Relaxed structures: amorphous Y0.5Zr0.5O1.07N0.46 on 4H-SiC

The learned potential PET-MAD made the insulator by melting and quenching. DFT then relaxed each cell, the stacks only partly.

A periodic stack with two interfaces, and hydrogen caps where the channel is cut (C120H24N21O47Si120Y19Zr19), relaxed in r2SCAN:
370
Lattice="9.2284 5.328 0 -9.2284 5.328 0 0 0 44.6064" pbc="T T T"
Si -6.145 5.317 0.041
Si -1.567 7.999 0.056
Si -0.001 5.336 0.392
C -0.003 1.742 0.587
C 3.06 1.784 0.582
C -4.621 4.411 0.644
C -1.54 4.418 0.621
C 1.548 4.426 0.57
C 4.628 4.404 0.563
C 7.684 4.437 0.643
C -3.085 7.066 0.593
C 3.072 7.072 0.616
C 6.139 7.107 0.579
C 1.539 9.755 0.624
C -0.011 7.117 0.658
Si 0.004 1.761 2.484
Si 3.072 1.779 2.479
Si -7.687 4.44 2.505
Si -4.617 4.435 2.51
Si 1.548 4.431 2.532
Si 4.622 4.431 2.472
Si 7.684 4.444 2.514
Si -3.089 7.099 2.49
Si 3.082 7.101 2.497
Si 6.148 7.101 2.486
Si -1.547 4.433 2.55
Si -0.001 7.114 2.565
C -1.538 0.888 3.142
C 1.538 0.888 3.142
C -6.152 3.552 3.142
C -3.076 3.552 3.142
C 0 3.552 3.142
C 3.076 3.552 3.142
C 6.152 3.552 3.142
C -4.614 6.216 3.142
C -1.538 6.216 3.142
C 1.538 6.216 3.142
C 4.614 6.216 3.142
C 0 8.88 3.142
Si -1.538 0.888 5.036
Si 1.538 0.888 5.036
Si -6.152 3.552 5.036
Si -3.076 3.552 5.036
Si 0 3.552 5.036
Si 3.076 3.552 5.036
Si 6.152 3.552 5.036
Si -4.614 6.216 5.036
Si -1.538 6.216 5.036
Si 1.538 6.216 5.036
Si 4.614 6.216 5.036
Si 0 8.88 5.036
C -3.076 1.776 5.666
C 0 1.776 5.666
C 3.076 1.776 5.666
C -7.69 4.44 5.666
C -4.614 4.44 5.666
C -1.538 4.44 5.666
C 1.538 4.44 5.666
C 4.614 4.44 5.666
C 7.69 4.44 5.666
C -3.076 7.104 5.666
C 0 7.104 5.666
C 3.076 7.104 5.666
Si -3.076 1.776 7.554
Si 0 1.776 7.554
Si 3.076 1.776 7.554
Si -7.69 4.44 7.554
Si -4.614 4.44 7.554
Si -1.538 4.44 7.554
Si 1.538 4.44 7.554
Si 4.614 4.44 7.554
Si 7.69 4.44 7.554
Si -3.076 7.104 7.554
Si 0 7.104 7.554
Si 3.076 7.104 7.554
C 0 0 8.178
C -4.614 2.664 8.178
C -1.538 2.664 8.178
C 1.538 2.664 8.178
C 4.614 2.664 8.178
C -6.152 5.328 8.178
C -3.076 5.328 8.178
C 0 5.328 8.178
C 3.076 5.328 8.178
C 6.152 5.328 8.178
C -1.538 7.992 8.178
C 1.538 7.992 8.178
Si 0 0 10.071
Si -4.614 2.664 10.071
Si -1.538 2.664 10.071
Si 1.538 2.664 10.071
Si 4.614 2.664 10.071
Si -6.152 5.328 10.071
Si -3.076 5.328 10.071
Si 0 5.328 10.071
Si 3.076 5.328 10.071
Si 6.152 5.328 10.071
Si -1.538 7.992 10.071
Si 1.538 7.992 10.071
C -3.076 1.776 10.702
C 0 1.776 10.702
C 3.076 1.776 10.702
C -7.69 4.44 10.702
C -4.614 4.44 10.702
C -1.538 4.44 10.702
C 1.538 4.44 10.702
C 4.614 4.44 10.702
C 7.69 4.44 10.702
C -3.076 7.104 10.702
C 0 7.104 10.702
C 3.076 7.104 10.702
H -3.076 1.776 11.772
H 0 1.776 11.772
H 3.076 1.776 11.772
H -7.69 4.44 11.772
H -4.614 4.44 11.772
H -1.538 4.44 11.772
H 1.538 4.44 11.772
H 4.614 4.44 11.772
H 7.69 4.44 11.772
H -3.076 7.104 11.772
H 0 7.104 11.772
H 3.076 7.104 11.772
H -3.076 1.776 15.632
H 0 1.776 15.632
H 3.076 1.776 15.632
H -7.69 4.44 15.632
H -4.614 4.44 15.632
H -1.538 4.44 15.632
H 1.538 4.44 15.632
H 4.614 4.44 15.632
H 7.69 4.44 15.632
H -3.076 7.104 15.632
H 0 7.104 15.632
H 3.076 7.104 15.632
C -3.076 1.776 16.702
C 0 1.776 16.702
C 3.076 1.776 16.702
C -7.69 4.44 16.702
C -4.614 4.44 16.702
C -1.538 4.44 16.702
C 1.538 4.44 16.702
C 4.614 4.44 16.702
C 7.69 4.44 16.702
C -3.076 7.104 16.702
C 0 7.104 16.702
C 3.076 7.104 16.702
Si 0 0 17.333
Si -4.614 2.664 17.333
Si -1.538 2.664 17.333
Si 1.538 2.664 17.333
Si 4.614 2.664 17.333
Si -6.152 5.328 17.333
Si -3.076 5.328 17.333
Si 0 5.328 17.333
Si 3.076 5.328 17.333
Si 6.152 5.328 17.333
Si -1.538 7.992 17.333
Si 1.538 7.992 17.333
C 0 0 19.227
C -4.614 2.664 19.227
C -1.538 2.664 19.227
C 1.538 2.664 19.227
C 4.614 2.664 19.227
C -6.152 5.328 19.227
C -3.076 5.328 19.227
C 0 5.328 19.227
C 3.076 5.328 19.227
C 6.152 5.328 19.227
C -1.538 7.992 19.227
C 1.538 7.992 19.227
Si -3.076 1.776 19.85
Si 0 1.776 19.85
Si 3.076 1.776 19.85
Si -7.69 4.44 19.85
Si -4.614 4.44 19.85
Si -1.538 4.44 19.85
Si 1.538 4.44 19.85
Si 4.614 4.44 19.85
Si 7.69 4.44 19.85
Si -3.076 7.104 19.85
Si 0 7.104 19.85
Si 3.076 7.104 19.85
C -3.076 1.776 21.738
C 0 1.776 21.738
C 3.076 1.776 21.738
C -7.69 4.44 21.738
C -4.614 4.44 21.738
C -1.538 4.44 21.738
C 1.538 4.44 21.738
C 4.614 4.44 21.738
C 7.69 4.44 21.738
C -3.076 7.104 21.738
C 0 7.104 21.738
C 3.076 7.104 21.738
Si -1.538 0.888 22.369
Si 1.538 0.888 22.369
Si -6.152 3.552 22.369
Si -3.076 3.552 22.369
Si 0 3.552 22.369
Si 3.076 3.552 22.369
Si 6.152 3.552 22.369
Si -4.614 6.216 22.369
Si -1.538 6.216 22.369
Si 1.538 6.216 22.369
Si 4.614 6.216 22.369
Si 0 8.88 22.369
C -1.538 0.888 24.262
C 1.538 0.888 24.262
C -6.152 3.552 24.262
C -3.076 3.552 24.262
C 0 3.552 24.262
C 3.076 3.552 24.262
C 6.152 3.552 24.262
C -4.614 6.216 24.262
C -1.538 6.216 24.262
C 1.538 6.216 24.262
C 4.614 6.216 24.262
C 0 8.88 24.262
Si -3.067 1.785 24.91
Si -0.004 1.776 24.917
Si -4.599 4.427 24.893
Si -1.536 4.44 24.908
Si 1.523 4.441 24.853
Si 4.625 4.428 24.852
Si 7.714 4.453 24.935
Si -6.161 7.087 24.909
Si -3.078 7.11 24.908
Si -0.012 7.117 24.923
Si 3.074 7.116 24.873
Si 1.532 9.768 24.921
C -3.066 1.785 26.797
C -0.004 1.828 26.794
C -7.664 4.435 26.804
C -4.562 4.401 26.763
C -1.529 4.449 26.79
C 4.629 4.425 26.764
C 1.517 4.475 26.768
C 7.746 4.496 26.83
C -6.187 7.073 26.804
C -3.091 7.137 26.787
C -0.025 7.147 26.81
C 3.068 7.12 26.849
Si 3.084 5.319 27.018
Si 1.518 2.704 27.4
Si -6.09 5.246 27.384
Si 6.186 5.346 27.366
Si -3.057 5.358 27.352
Si -1.538 2.681 27.474
Si -0.038 5.391 27.477
Si -4.669 7.954 27.467
Si 1.49 8.021 27.48
Si 4.653 7.961 27.529
Si -1.568 8.062 27.486
Si 0.123 0.109 27.589
O 1.521 2.947 29.023
O -5.799 5.078 29.005
O 6.069 5.303 28.99
O -3.029 5.406 29.014
N 4.385 2.638 29.148
O -1.576 2.673 29.13
O 1.503 7.993 29.124
N 0.496 0.315 29.235
N -0.122 5.455 29.166
N -1.71 8.161 29.207
N 4.639 7.848 29.256
Y -6.54 6.75 30.106
Zr 5.706 3.655 30.264
Zr -4.179 4.266 30.277
Zr -1.517 6.385 30.289
Y 2.819 6.622 30.329
Y 0.077 3.645 30.506
Y 0.071 9.307 30.502
Y 6.571 6.693 30.643
O 4.344 5.138 31.201
O -2.021 4.707 31.437
O 7.231 4.709 31.425
N 1.467 5.16 31.615
O -3.19 7.434 31.629
O -5.273 5.28 31.666
O -0.525 7.402 31.807
O -3.84 2.925 31.853
O 2.401 7.709 32.198
N -0.813 2.27 32.353
N 2.583 2.329 32.355
O 0.517 10.008 32.679
Zr 3.12 4.346 32.766
Zr 0.962 6.524 32.984
Zr 0.85 1.229 33.108
Zr -4.63 6.93 33.065
Zr -2.142 3.538 33.172
Y -1.719 8.728 33.214
Y -5.417 3.592 33.463
N 4.793 3.643 33.824
O -3.554 2.557 34.392
N 2.092 5.364 34.418
N -5.008 5.533 34.448
O -2.787 7.202 34.583
O -0.113 7.453 34.736
N -1.214 4.444 34.83
N 1.002 1.269 35.131
O 7.543 4.643 35.098
O 2.209 9.168 35.452
Y 0.82 3.802 35.593
Zr 5.477 3.454 35.753
Zr -1.492 6.19 35.85
Y 6.693 6.63 35.866
Zr 0.308 10.018 35.988
Zr -6.055 5.906 36.114
Y 1.842 7.015 36.072
O 3.977 2.452 36.737
O 0.304 5.694 36.848
O 5.587 5.103 37.118
O -2.51 7.898 37.188
O -0.926 0.618 37.295
O -3.184 2.443 37.599
O -7.603 5.496 37.55
O 0.284 8.507 37.585
O 1.304 3.196 37.657
N -4.932 5.063 37.702
N 2.954 6.232 37.84
O -2.019 5.519 38.009
Zr -3.424 4.167 38.576
Y -4.091 7.105 38.631
Y -1.793 9.596 38.568
Y 0.376 1.558 38.692
Zr 4.807 6.536 38.731
Zr 2.489 4.418 38.762
Y -6.838 3.986 38.902
Y -0.15 6.528 38.913
O 1.048 4.935 39.943
O 6.335 5.707 39.948
O 3.401 2.786 39.958
N -4.823 2.955 39.968
O 3.76 5.405 40.166
O 1.255 7.88 40.208
N -2.7 8.205 40.163
O -0.178 10.312 40.161
O -0.745 2.666 40.251
O -3.581 5.505 40.287
O -6.34 5.348 40.57
O -0.709 6.307 41.212
Y 5.092 4.286 41.378
Y -1.448 1.012 41.518
Y 2.837 6.908 41.496
Zr -4.716 4.354 41.625
Y -0.155 4.108 41.664
Zr -2.607 6.771 41.682
Zr 0.058 8.666 41.681
Zr 2.918 1.779 41.754
N 1.442 2.72 42.749
N -4.561 7.787 42.724
N -3.102 5.089 42.851
O 3.179 5.277 42.91
O 6.244 5.37 42.925
N 1.426 7.958 42.91
O 4.409 8.007 42.912
O -0.073 10.467 42.925
O -1.453 2.708 42.96
O -6.058 5.348 43.012
O -1.527 8.046 43.021
Si 1.502 2.637 44.465
Si -3.103 5.272 44.537
Si 3.114 5.312 44.533
Si -4.609 7.938 44.466
Si -1.53 2.634 44.577
Si 6.161 5.324 44.563
Si 1.55 7.982 44.583
Si 4.577 7.98 44.563
Si -0.002 10.607 44.57

A periodic stack with two interfaces, and hydrogen caps where the channel is cut (C120H24N21O47Si120Y19Zr19), relaxed in r2SCAN:
370
Lattice="9.2284 5.328 0 -9.2284 5.328 0 0 0 44.7051" pbc="T T T"
Si 1.547 2.631 0.04
Si -1.574 2.736 0.003
Si -0.041 0.041 0.061
Si -3.112 5.384 0.054
C 3.085 7.104 0.544
C -3.09 1.813 0.589
C -0.033 1.821 0.634
C 1.543 4.425 0.616
C -4.635 4.452 0.619
C -1.555 4.483 0.623
C 4.615 4.48 0.591
C 7.67 4.454 0.633
C -6.14 7.103 0.628
C -0.002 7.083 0.61
C 1.514 9.767 0.581
C -3.085 7.133 0.657
Si -3.082 1.78 2.5
Si -0.008 1.787 2.523
Si -4.621 4.439 2.51
Si -1.539 4.449 2.517
Si 1.542 4.439 2.51
Si 4.615 4.449 2.495
Si 7.683 4.439 2.515
Si -6.145 7.101 2.512
Si -3.078 7.109 2.521
Si 0 7.098 2.501
Si 3.081 7.102 2.476
Si 1.535 9.762 2.493
C -1.538 0.888 3.142
C 1.538 0.888 3.142
C -6.152 3.552 3.142
C -3.076 3.552 3.142
C 0 3.552 3.142
C 3.076 3.552 3.142
C 6.152 3.552 3.142
C -4.614 6.216 3.142
C -1.538 6.216 3.142
C 1.538 6.216 3.142
C 4.614 6.216 3.142
C 0 8.88 3.142
Si -1.538 0.888 5.036
Si 1.538 0.888 5.036
Si -6.152 3.552 5.036
Si -3.076 3.552 5.036
Si 0 3.552 5.036
Si 3.076 3.552 5.036
Si 6.152 3.552 5.036
Si -4.614 6.216 5.036
Si -1.538 6.216 5.036
Si 1.538 6.216 5.036
Si 4.614 6.216 5.036
Si 0 8.88 5.036
C -3.076 1.776 5.666
C 0 1.776 5.666
C 3.076 1.776 5.666
C -7.69 4.44 5.666
C -4.614 4.44 5.666
C -1.538 4.44 5.666
C 1.538 4.44 5.666
C 4.614 4.44 5.666
C 7.69 4.44 5.666
C -3.076 7.104 5.666
C 0 7.104 5.666
C 3.076 7.104 5.666
Si -3.076 1.776 7.554
Si 0 1.776 7.554
Si 3.076 1.776 7.554
Si -7.69 4.44 7.554
Si -4.614 4.44 7.554
Si -1.538 4.44 7.554
Si 1.538 4.44 7.554
Si 4.614 4.44 7.554
Si 7.69 4.44 7.554
Si -3.076 7.104 7.554
Si 0 7.104 7.554
Si 3.076 7.104 7.554
C 0 0 8.178
C -4.614 2.664 8.178
C -1.538 2.664 8.178
C 1.538 2.664 8.178
C 4.614 2.664 8.178
C -6.152 5.328 8.178
C -3.076 5.328 8.178
C 0 5.328 8.178
C 3.076 5.328 8.178
C 6.152 5.328 8.178
C -1.538 7.992 8.178
C 1.538 7.992 8.178
Si 0 0 10.071
Si -4.614 2.664 10.071
Si -1.538 2.664 10.071
Si 1.538 2.664 10.071
Si 4.614 2.664 10.071
Si -6.152 5.328 10.071
Si -3.076 5.328 10.071
Si 0 5.328 10.071
Si 3.076 5.328 10.071
Si 6.152 5.328 10.071
Si -1.538 7.992 10.071
Si 1.538 7.992 10.071
C -3.076 1.776 10.702
C 0 1.776 10.702
C 3.076 1.776 10.702
C -7.69 4.44 10.702
C -4.614 4.44 10.702
C -1.538 4.44 10.702
C 1.538 4.44 10.702
C 4.614 4.44 10.702
C 7.69 4.44 10.702
C -3.076 7.104 10.702
C 0 7.104 10.702
C 3.076 7.104 10.702
H -3.076 1.776 11.772
H 0 1.776 11.772
H 3.076 1.776 11.772
H -7.69 4.44 11.772
H -4.614 4.44 11.772
H -1.538 4.44 11.772
H 1.538 4.44 11.772
H 4.614 4.44 11.772
H 7.69 4.44 11.772
H -3.076 7.104 11.772
H 0 7.104 11.772
H 3.076 7.104 11.772
H -3.076 1.776 15.632
H 0 1.776 15.632
H 3.076 1.776 15.632
H -7.69 4.44 15.632
H -4.614 4.44 15.632
H -1.538 4.44 15.632
H 1.538 4.44 15.632
H 4.614 4.44 15.632
H 7.69 4.44 15.632
H -3.076 7.104 15.632
H 0 7.104 15.632
H 3.076 7.104 15.632
C -3.076 1.776 16.702
C 0 1.776 16.702
C 3.076 1.776 16.702
C -7.69 4.44 16.702
C -4.614 4.44 16.702
C -1.538 4.44 16.702
C 1.538 4.44 16.702
C 4.614 4.44 16.702
C 7.69 4.44 16.702
C -3.076 7.104 16.702
C 0 7.104 16.702
C 3.076 7.104 16.702
Si 0 0 17.333
Si -4.614 2.664 17.333
Si -1.538 2.664 17.333
Si 1.538 2.664 17.333
Si 4.614 2.664 17.333
Si -6.152 5.328 17.333
Si -3.076 5.328 17.333
Si 0 5.328 17.333
Si 3.076 5.328 17.333
Si 6.152 5.328 17.333
Si -1.538 7.992 17.333
Si 1.538 7.992 17.333
C 0 0 19.227
C -4.614 2.664 19.227
C -1.538 2.664 19.227
C 1.538 2.664 19.227
C 4.614 2.664 19.227
C -6.152 5.328 19.227
C -3.076 5.328 19.227
C 0 5.328 19.227
C 3.076 5.328 19.227
C 6.152 5.328 19.227
C -1.538 7.992 19.227
C 1.538 7.992 19.227
Si -3.076 1.776 19.85
Si 0 1.776 19.85
Si 3.076 1.776 19.85
Si -7.69 4.44 19.85
Si -4.614 4.44 19.85
Si -1.538 4.44 19.85
Si 1.538 4.44 19.85
Si 4.614 4.44 19.85
Si 7.69 4.44 19.85
Si -3.076 7.104 19.85
Si 0 7.104 19.85
Si 3.076 7.104 19.85
C -3.076 1.776 21.738
C 0 1.776 21.738
C 3.076 1.776 21.738
C -7.69 4.44 21.738
C -4.614 4.44 21.738
C -1.538 4.44 21.738
C 1.538 4.44 21.738
C 4.614 4.44 21.738
C 7.69 4.44 21.738
C -3.076 7.104 21.738
C 0 7.104 21.738
C 3.076 7.104 21.738
Si -1.538 0.888 22.369
Si 1.538 0.888 22.369
Si -6.152 3.552 22.369
Si -3.076 3.552 22.369
Si 0 3.552 22.369
Si 3.076 3.552 22.369
Si 6.152 3.552 22.369
Si -4.614 6.216 22.369
Si -1.538 6.216 22.369
Si 1.538 6.216 22.369
Si 4.614 6.216 22.369
Si 0 8.88 22.369
C -1.538 0.888 24.262
C 1.538 0.888 24.262
C -6.152 3.552 24.262
C -3.076 3.552 24.262
C 0 3.552 24.262
C 3.076 3.552 24.262
C 6.152 3.552 24.262
C -4.614 6.216 24.262
C -1.538 6.216 24.262
C 1.538 6.216 24.262
C 4.614 6.216 24.262
C 0 8.88 24.262
Si 0.003 1.775 24.894
Si -4.612 4.441 24.887
Si -1.534 4.438 24.91
Si 1.544 4.443 24.917
Si 4.609 4.436 24.897
Si -6.155 7.101 24.896
Si -3.075 7.1 24.893
Si 0.002 7.096 24.916
Si 3.072 7.097 24.906
Si 6.15 7.103 24.881
Si -1.531 9.757 24.889
Si 1.542 9.759 24.887
C 0.014 1.765 26.791
C -4.605 4.44 26.772
C -1.529 4.423 26.824
C 1.567 4.438 26.828
C 4.617 4.42 26.795
C -6.157 7.09 26.794
C -3.08 7.082 26.785
C 0.011 7.072 26.834
C 3.072 7.087 26.806
C 6.14 7.086 26.76
C -1.515 9.73 26.783
C 1.56 9.735 26.77
Si 6.168 5.299 27.327
Si -1.554 2.621 27.412
Si 1.556 2.666 27.413
Si -6.144 5.309 27.404
Si -3.082 5.311 27.4
Si -1.542 7.935 27.449
Si -4.621 7.969 27.409
Si 1.548 7.971 27.433
Si 4.599 7.998 27.389
Si 0.04 10.626 27.388
Si 0.029 5.29 27.508
Si 3.114 5.326 27.503
O -4.656 2.708 29.004
O -6.175 5.235 29.033
O 6.253 5.284 28.974
O -4.618 7.881 29.044
N -1.606 2.551 29.144
O 1.512 2.708 29.09
N -9.099 5.27 29.115
O -3.049 5.341 29.095
O 1.503 7.999 29.123
O 3.179 5.327 29.151
N -1.587 7.857 29.195
N 0.044 5.242 29.26
Zr 0.071 1.677 30.17
Zr -1.622 4.304 30.238
Zr -1.508 9.65 30.153
Y 5.613 6.864 30.296
Zr -7.306 4.376 30.427
Zr -3.406 7.105 30.394
Zr 0.098 7.026 30.477
Y 1.933 4.389 30.631
N 0.116 8.918 31.427
O -0.11 3.353 31.537
N 6.157 3.638 31.516
O -1.621 6.085 31.453
O 7.758 6.135 31.474
O -7.699 6.203 31.492
O -2.918 3.15 31.571
O -6.107 3.636 31.918
O 1.158 6.125 31.988
N -4.52 6.569 32.132
O 2.763 3.547 32.593
Y -4.185 4.418 32.819
Zr 4.764 3.092 32.934
Zr -1.336 2.341 33.172
Y -1.402 9.513 33.221
Zr 2.064 1.666 33.309
Y -0.614 5.703 33.607
Y 1.873 8.4 33.652
N -2.087 4.017 33.923
O -0.198 7.876 34.169
O -7.711 5.202 34.348
O 0.608 2.558 34.374
N 7.613 6.062 34.455
N -3.181 8.77 34.483
N -5.075 3.727 34.85
N -5.78 7.226 34.938
O 0.8 5.417 35.401
O -1.977 6.23 35.602
Zr 2.178 4.059 35.756
Zr -3.735 7.272 35.846
Zr -6.09 5.259 35.865
Y -2.916 4.133 35.974
Y -0.041 0.79 36.065
Y 6.161 5.051 36.059
O 1.943 8.17 36.103
N 3.773 5.215 36.207
O -3.307 1.966 36.423
Zr 3.791 7.31 36.431
Y -0.174 7.465 36.383
O -0.997 9.552 36.938
N -4.469 5.578 37.161
O -7.427 5.575 37.421
N -3.542 8.303 37.506
O 1.879 3.64 37.689
O -0.706 1.853 37.896
O -2.278 4.166 38.19
N 4.174 7.678 38.367
Zr -2.987 2.113 38.529
Y 4.144 4.118 38.648
O 6.063 5.372 38.57
N -1.072 6.973 38.554
Zr -3.103 6.212 38.869
Zr -1.815 8.975 38.859
Y 1.27 1.88 38.964
Y -6.097 4.287 38.99
Y -0.297 4.724 39.038
N -3.394 7.964 40.128
O 2.904 3.205 40.341
O -4.358 5.041 40.293
O -7.083 5.828 40.328
O 2.077 8.411 40.353
O 1.292 5.609 40.514
O -2.909 2.294 40.576
O 0.122 2.951 40.562
O -1.712 5.227 40.641
O -1.064 9.866 40.574
Y -5.356 6.754 41.526
Y -0.297 6.813 41.635
Y -1.283 1.271 41.657
Zr -3.027 4.058 41.707
Y 3.118 7.063 41.687
Zr 1.569 3.997 41.751
Y 1.286 9.8 41.87
Zr -2.966 8.923 42.016
O -4.571 2.808 42.943
N 1.493 7.843 42.908
N 4.722 2.808 42.989
O -1.713 2.894 43.044
O 0.1 5.155 43.028
O 2.95 5.215 42.961
O -6.216 5.338 43.03
O 6.274 5.456 42.987
N -1.541 7.989 42.993
O -0.12 0.204 43.136
O 1.591 2.537 43.098
O -3.212 5.396 43.113
Si -4.617 2.709 44.624
Si 3.063 5.306 44.646
Si 1.513 7.955 44.616
Si 4.627 2.696 44.679
Si -6.168 5.337 44.685
Si 0.009 5.303 44.69
Si 6.161 5.377 44.676
Si -1.539 7.988 44.699
